Relaxed point defects in AlI3Cl6 (C2/c)

Each is one defect in a periodic cell, named by the atoms that it adds and removes. Nearby atoms may have rearranged, and its site needn't be the most stable one. Unless it was free, the lattice is the bulk crystal's, which may come from another functional.

Cl in place of one Al atom (Al7Cl49I24, charge -2), loosely relaxed in r2SCAN+rVV10:
80
Lattice="13.642 3.5532 0.0495 0 14.2127 0 -4.8433 7.1064 13.1703" pbc="T T T"
Cl 4.583 4.724 0.021
Cl 4.51 11.838 0.017
Al 9.81 3.916 0.404
Cl 8.259 2.509 0.535
Al 9.875 11.072 0.495
Cl 8.313 9.647 0.6
I 0.29 5.534 1.311
Cl 2.575 14.468 1.301
Cl 2.589 7.298 1.359
Cl 12.028 7.696 1.43
I 0.324 12.724 1.359
Cl 12.051 14.886 1.409
Cl 10.958 18.387 2.148
I 7.151 5.912 2.231
Cl 11.004 11.276 2.27
I 7.093 13.076 2.312
Cl 5.736 9.466 2.8
Cl 5.652 16.64 2.752
I 2.124 10.963 2.86
I 2.17 3.866 3.044
I 9.079 7.425 3.764
I 9.044 14.542 3.782
Cl 5.507 5.962 3.912
Cl 5.368 13.031 4.002
Cl -0.193 15.198 4.208
Cl 0.201 7.644 4.407
I 4.036 9.492 4.433
I 4.037 16.721 4.644
Cl 1.549 14.072 4.924
Cl -0.86 11.092 5.121
Cl -0.994 3.789 5.163
I 10.985 16.154 5.327
I 10.961 8.972 5.359
Cl 8.772 10.901 5.45
Cl 8.757 18.009 5.456
Cl 3.441 12.95 5.837
Cl 3.001 6.169 6.082
Al 1.354 7.477 6.164
Cl 6.702 8.317 6.622
Cl 2.111 9.483 6.603
Cl 6.627 15.49 6.624
Cl 2.556 16.836 6.706
Al 7.568 10.262 7.147
Al 7.501 17.451 7.143
Cl 5.945 18.862 7.309
Cl 6.009 11.654 7.377
Cl 0.075 6.845 7.815
I -2.191 8.627 7.862
Cl -0.292 13.771 7.935
I -2.076 15.527 7.934
Cl 9.556 13.574 8.048
Cl 9.686 20.765 8.013
I 4.652 15.375 8.712
I 4.807 8.269 8.783
Cl 8.729 9.955 8.876
Cl 8.618 17.099 8.896
Cl 3.16 11.839 9.235
I -0.347 17.279 9.336
I -0.386 10.293 9.442
Cl 3.359 18.937 9.449
I 6.552 14.011 10.32
Cl 2.923 15.341 10.31
Cl 3.054 8.263 10.366
I 6.723 21.033 10.402
I 1.537 11.801 10.944
Cl -2.275 6.526 11.019
I 1.58 18.901 10.988
Cl -2.337 13.597 11.113
Cl -3.268 10.104 11.872
Cl 6.215 10.495 11.869
I 8.468 12.268 11.944
Cl -3.242 17.237 11.941
Cl 6.325 17.549 12.005
I 8.512 19.372 11.99
Cl 0.527 22.299 12.547
Cl 0.514 15.192 12.595
Al -1.081 20.952 12.744
Al -1.085 13.827 12.787
Cl 4.113 13.004 13.148
Cl 4.292 20.138 13.138

Cl in place of one Al atom (Al7Cl49I24, charge -1, atomic moments summing to 0.8 μB), loosely relaxed in r2SCAN+rVV10:
80
Lattice="13.642 3.5532 0.0495 0 14.2127 0 -4.8433 7.1064 13.1703" pbc="T T T"
Al 9.819 3.913 0.429
Al 9.856 11.061 0.509
Cl 8.258 2.512 0.573
Cl 8.291 9.645 0.624
I 0.257 5.5 1.311
Cl 2.54 7.277 1.323
I 0.285 12.707 1.347
Cl 2.544 14.46 1.281
Cl 11.984 7.677 1.448
Cl 12.019 14.862 1.428
I 7.146 5.898 2.238
Cl 10.98 18.38 2.17
Cl 10.995 11.299 2.271
I 7.099 13.088 2.271
Cl 5.73 9.494 2.791
Cl 5.544 16.556 2.751
I 2.108 10.975 2.857
I 2.096 3.838 3.05
I 9.061 7.418 3.767
I 9.06 14.537 3.787
Cl 5.466 5.94 3.89
Cl 5.428 13.046 3.951
Cl 0.178 7.656 4.397
I 4.02 9.508 4.415
Cl -0.198 15.223 4.414
I 3.971 16.703 4.663
Cl -0.846 11.124 5.132
Cl 1.545 14.04 5.121
Cl -0.943 4.042 5.285
I 10.968 16.152 5.323
I 10.88 9.082 5.357
Cl 8.672 10.909 5.378
Cl 8.743 17.989 5.401
Cl 3.352 12.934 5.941
Cl 2.982 6.16 6.059
Al 1.34 7.477 6.148
Cl 6.666 8.306 6.605
Cl 2.109 9.483 6.581
Cl 6.643 15.474 6.641
Cl 2.507 16.844 6.713
Al 7.521 10.263 7.116
Al 7.512 17.442 7.115
Cl 5.946 18.844 7.279
Cl 5.968 11.66 7.371
Cl 0.081 6.867 7.824
I -2.191 8.639 7.848
I -1.877 15.503 7.773
Cl -0.11 13.778 7.876
Cl 9.903 20.701 7.896
Cl 9.545 13.583 7.995
I 4.806 8.249 8.79
Cl 8.73 9.943 8.811
I 4.695 15.374 8.759
Cl 8.692 17.161 8.841
Cl 3.19 11.826 9.273
I -0.382 10.315 9.424
I -0.218 17.275 9.353
Cl 3.372 18.92 9.467
I 6.602 14 10.34
Cl 3.083 8.249 10.404
Cl 2.995 15.342 10.388
I 6.739 21.008 10.383
Cl -2.288 6.492 11.004
I 1.545 11.801 10.961
Cl -2.305 13.628 11.043
I 1.589 18.897 11.003
Cl -3.25 10.089 11.85
Cl 6.219 10.485 11.89
I 8.479 12.26 11.946
Cl -3.223 17.212 11.918
Cl 6.302 17.563 12.013
I 8.517 19.364 11.997
Cl 0.508 8.09 12.539
Cl 0.493 15.207 12.611
Al -1.101 20.953 12.728
Al -1.102 13.83 12.761
Cl -0.297 11.831 13.181
Cl 4.127 13.003 13.175
Cl -0.32 18.952 13.184
Cl 4.217 20.126 13.168

Cl in place of one Al atom (Al7Cl49I24, charge +1, atomic moments summing to 0.7 μB), loosely relaxed in r2SCAN+rVV10:
80
Lattice="13.642 3.5532 0.0495 0 14.2127 0 -4.8433 7.1064 13.1703" pbc="T T T"
Cl 4.592 4.762 0.07
Cl 9.06 5.877 0.062
Al 9.938 3.901 0.494
Al 9.79 10.978 0.453
Cl 8.385 16.695 0.548
Cl 8.253 9.537 0.589
Cl 2.682 14.392 1.198
I 0.344 12.729 1.327
I 0.278 5.485 1.388
Cl 2.545 7.255 1.406
Cl 12.051 14.937 1.443
Cl 12.017 7.657 1.524
I 6.989 13.021 2.143
I 7.188 5.878 2.232
Cl 10.907 11.351 2.201
Cl 11.045 18.408 2.267
Cl 5.642 16.546 2.626
Cl 5.694 9.443 2.73
I 2.136 10.983 2.853
I 2.125 3.78 2.969
I 9.001 14.486 3.63
I 8.996 7.462 3.753
Cl 5.475 5.904 3.85
Cl 5.441 13 3.912
Cl 0.106 7.703 4.39
I 4.023 9.446 4.391
I 4.089 16.627 4.532
Cl -0.339 15.204 4.902
Cl -0.929 11.032 4.986
Cl -1.019 4.282 5.207
I 10.851 16.008 5.193
I 10.704 9.314 5.354
Cl 8.591 10.99 5.378
Cl 8.723 17.953 5.435
Cl 1.728 13.657 5.715
Cl 2.853 6.107 6.042
Al 1.274 7.503 6.138
Cl 3.447 12.728 6.23
Cl 6.707 8.321 6.602
Cl 2.126 9.479 6.554
Cl 2.638 16.776 6.569
Cl 6.665 15.431 6.669
I -1.808 16.148 6.738
Al 7.461 17.435 7.144
Al 7.49 10.27 7.162
Cl 5.87 18.826 7.186
Cl 5.958 11.693 7.432
Cl 0.016 6.996 7.847
I -2.181 8.825 7.903
Cl -1.668 14.158 7.995
Cl 9.569 13.776 8.083
Cl 10.168 20.786 8.224
I 4.795 8.189 8.769
Cl 8.757 10.027 8.814
I 4.777 15.296 8.822
Cl 8.535 17.245 8.936
I 0.081 17.577 9.166
I -0.303 10.465 9.453
Cl 3.606 18.811 9.491
Cl 3.427 11.688 9.555
Cl 3.045 8.139 10.336
I 6.716 13.946 10.43
Cl 3.045 15.242 10.418
I 6.766 21.008 10.397
Cl -2.269 6.488 10.903
I 1.748 18.757 10.933
I 1.655 11.771 11.102
Cl -2.46 13.519 11.176
Cl -3.165 10.139 11.868
Cl 6.385 10.486 11.987
I 8.597 12.279 12.002
Cl -3.2 17.184 11.998
Cl 6.28 17.543 11.993
I 8.525 19.379 12.037
Cl 0.605 22.208 12.41
Cl 0.395 15.235 12.503
Al -1.035 20.89 12.593
Al -1.15 13.827 12.795
Cl -0.282 18.856 12.993
Cl 3.992 19.995 13.049

Cl in place of one I atom (Al8Cl49I23, charge -2), loosely relaxed in r2SCAN+rVV10:
80
Lattice="13.642 3.5532 0.0495 0 14.2127 0 -4.8433 7.1064 13.1703" pbc="T T T"
Cl 4.551 11.901 0.11
Cl 9.325 12.974 0.198
Al 9.905 3.926 0.462
Al 9.998 10.928 0.608
Cl 8.325 16.752 0.639
Cl 8.364 9.6 0.738
Cl 2.544 7.31 1.246
I 0.25 12.669 1.235
I 0.34 5.485 1.257
Cl 2.469 14.436 1.262
Cl 11.994 14.806 1.325
Cl 12.117 7.591 1.425
I 7.224 5.987 2.16
I 7.254 12.999 2.179
Cl 11.083 18.383 2.194
Cl 11.112 11.102 2.388
Cl 5.676 9.5 2.786
I 2.029 10.969 2.826
Cl 5.806 16.587 2.776
I 2.252 3.774 2.922
Cl 5.436 13.041 3.683
Cl 5.563 5.962 3.841
I 9.195 7.346 3.775
I 9.079 14.485 3.851
Cl 0.139 7.704 4.422
I 3.961 9.536 4.411
Cl 0.227 14.758 4.419
I 4.141 16.571 4.467
Cl -0.701 3.966 5.226
Cl 8.398 17.768 5.157
Cl -0.942 11.343 5.358
I 10.764 16.28 5.419
I 11.021 8.849 5.492
Cl 8.778 10.737 5.455
Cl 3.004 13.147 5.866
Cl 2.919 6.128 6.011
Al 1.318 7.486 6.152
Al 1.379 14.482 6.181
Cl 6.411 8.388 6.536
Cl 6.266 15.19 6.548
Cl 2.104 9.491 6.595
Cl 2.275 16.496 6.568
Al 7.418 10.256 7.086
Cl 5.912 11.721 7.172
Al 7.767 18.452 7.17
Cl 5.655 18.714 7.175
Cl 8.702 20.345 7.32
Cl 0.111 6.897 7.865
I -2.16 8.641 7.868
Cl 0.254 13.965 7.891
Cl 9.579 13.59 7.975
Cl -2.077 16.664 8.194
I 4.785 15.296 8.631
Cl 8.498 17.115 8.645
Cl 8.534 9.918 8.843
I 4.735 8.258 8.861
Cl 3.281 11.823 9.262
I -0.327 10.356 9.418
I -0.284 17.551 9.471
Cl 3.558 18.906 9.618
I 6.69 13.954 10.201
I 6.706 20.989 10.411
Cl 3.085 8.284 10.548
Cl 3.216 15.386 10.538
I 1.601 11.883 10.907
Cl -2.253 13.67 10.942
Cl -2.263 6.497 11.009
I 1.827 18.931 11.223
Cl -3.181 10.078 11.793
Cl -3.189 17.204 11.766
Cl 6.27 10.456 11.917
I 8.551 12.244 11.913
I 8.567 19.345 11.912
Cl 6.365 17.463 12.061
Cl 0.438 8.188 12.625
Cl 0.497 15.274 12.6
Al -1.084 13.891 12.676
Al -1.097 20.957 12.747
Cl -0.252 11.9 13.119
Cl 4.244 13.013 13.156

Cl in place of one I atom (Al8Cl49I23, charge -1, atomic moments summing to 0.7 μB), loosely relaxed in r2SCAN+rVV10:
80
Lattice="13.642 3.5532 0.0495 0 14.2127 0 -4.8433 7.1064 13.1703" pbc="T T T"
Cl 9.261 13.001 0.174
Al 9.893 3.923 0.455
Al 9.959 10.968 0.597
Cl 8.327 16.732 0.615
Cl 8.313 9.648 0.695
I 0.258 12.682 1.239
Cl 2.556 14.395 1.214
I 0.311 5.453 1.258
Cl 2.51 7.295 1.257
Cl 12.086 7.561 1.42
Cl 11.975 14.863 1.374
I 7.19 5.978 2.161
I 7.246 13.034 2.247
Cl 11.072 18.393 2.183
Cl 11.097 11.121 2.361
Cl 5.805 16.613 2.748
Cl 5.685 9.513 2.775
I 2.042 10.975 2.823
I 2.221 3.776 2.89
Cl 5.519 5.958 3.83
I 9.146 7.361 3.754
Cl 5.454 13.05 3.774
I 9.108 14.53 3.88
Cl 0.157 7.668 4.409
I 3.966 9.526 4.393
Cl 0.25 14.762 4.429
I 4.15 16.589 4.442
Cl 8.493 17.87 5.208
Cl -0.792 3.946 5.319
Cl 8.722 10.761 5.423
Cl -0.892 11.334 5.362
I 10.843 16.301 5.435
I 10.956 8.898 5.47
Cl 3.053 13.151 5.87
Cl 2.912 6.085 6.037
Al 1.32 7.46 6.152
Al 1.42 14.478 6.176
Cl 6.429 8.359 6.549
Cl 2.115 9.46 6.599
Cl 6.297 15.239 6.649
Cl 2.285 16.506 6.569
Al 7.417 10.24 7.09
Cl 5.906 11.697 7.247
Al 7.886 18.549 7.214
Cl 5.776 18.834 7.193
Cl 8.832 20.45 7.419
Cl 0.082 6.895 7.86
I -2.207 8.672 7.86
Cl 9.523 13.604 7.945
Cl 0.332 13.954 7.907
Cl -2.084 16.377 8.437
I 4.786 15.374 8.659
Cl 8.578 17.196 8.688
Cl 8.576 9.892 8.818
I 4.724 8.226 8.851
Cl 3.303 11.803 9.28
I -0.347 10.382 9.387
Cl 3.553 18.838 9.447
I -0.33 17.572 9.476
I 6.647 13.974 10.245
I 6.687 20.994 10.439
Cl 3.032 8.2 10.5
Cl 3.154 15.39 10.517
I 1.599 11.863 10.904
Cl -2.23 6.435 10.964
Cl -2.322 13.647 10.958
I 1.849 18.834 11.064
Cl -3.202 10.081 11.703
Cl 6.263 10.473 11.899
I 8.538 12.237 11.853
Cl -3.231 17.221 11.891
Cl 6.334 17.494 12.049
I 8.532 19.343 11.998
Cl 0.509 8.113 12.536
Cl 0.421 15.299 12.541
Al -1.134 13.881 12.677
Al -1.042 20.901 12.693
Cl -0.268 11.907 13.109
Cl 4.212 13.005 13.153
Cl -0.187 18.95 13.181

Cl in place of one I atom (Al8Cl49I23, charge -3, atomic moments summing to 0.7 μB), loosely relaxed in r2SCAN+rVV10:
80
Lattice="13.642 3.5532 0.0495 0 14.2127 0 -4.8433 7.1064 13.1703" pbc="T T T"
Cl 4.561 11.902 0.096
Cl 9.317 13.001 0.201
Al 9.979 3.893 0.494
Al 9.998 10.958 0.623
Cl 8.399 16.716 0.671
Cl 8.363 9.637 0.75
Cl 2.451 7.36 1.217
I 0.265 12.662 1.211
Cl 2.473 14.442 1.234
I 0.316 5.469 1.267
Cl 12.03 14.772 1.337
Cl 12.096 7.573 1.445
I 7.209 5.939 1.989
I 7.262 13.032 2.194
Cl 11.15 18.3 2.237
Cl 11.133 11.144 2.388
Cl 5.708 9.523 2.763
I 2.072 10.981 2.82
Cl 5.801 16.602 2.815
I 2.221 3.776 2.933
Cl 5.468 5.969 3.599
Cl 5.453 13.059 3.708
I 9.246 7.314 3.8
I 9.086 14.531 3.877
Cl 0.235 7.777 4.375
I 4.001 9.555 4.397
Cl 0.236 14.754 4.427
I 4.122 16.573 4.49
Cl 8.467 17.826 5.221
Cl -0.937 11.308 5.342
Cl -0.582 4.252 5.385
Cl 8.616 10.669 5.389
I 10.791 16.269 5.466
I 11.019 8.978 5.582
Cl 3.021 13.151 5.87
Cl 2.99 6.168 5.96
Al 1.377 7.515 6.127
Al 1.38 14.465 6.192
Cl 6.273 15.185 6.542
Cl 6.315 8.328 6.561
Cl 2.174 9.515 6.595
Cl 2.258 16.484 6.592
Al 7.335 10.205 7.076
Cl 5.822 11.66 7.221
Al 7.796 18.503 7.218
Cl 5.681 18.735 7.159
Cl 8.693 20.4 7.446
I -2.211 8.474 7.655
Cl 9.451 13.33 7.725
Cl 0.186 6.901 7.829
Cl 0.279 13.901 7.895
Cl -1.998 16.576 8.103
I 4.807 15.311 8.645
Cl 8.481 17.123 8.676
Cl 8.464 9.857 8.824
I 4.665 8.255 8.902
I -0.413 10.34 9.365
I -0.267 17.511 9.435
Cl 3.363 11.821 9.538
Cl 3.516 18.917 9.568
I 6.704 13.927 10.203
I 6.645 21 10.426
Cl 3.041 8.283 10.608
Cl 3.284 15.427 10.58
Cl -2.316 13.752 10.907
Cl -2.22 6.51 10.979
I 1.613 11.888 11.123
I 1.805 18.935 11.197
Cl -3.182 10.081 11.741
Cl -3.236 17.256 11.697
Cl 6.335 10.392 11.947
I 8.565 12.231 11.889
I 8.551 19.359 11.904
Cl 6.361 17.479 12.075
Cl 0.423 15.287 12.609
Cl 0.467 8.188 12.663
Al -1.163 13.905 12.659
Al -1.075 20.965 12.73
Cl -0.461 11.888 13.121
Cl 4.43 13.003 13.184
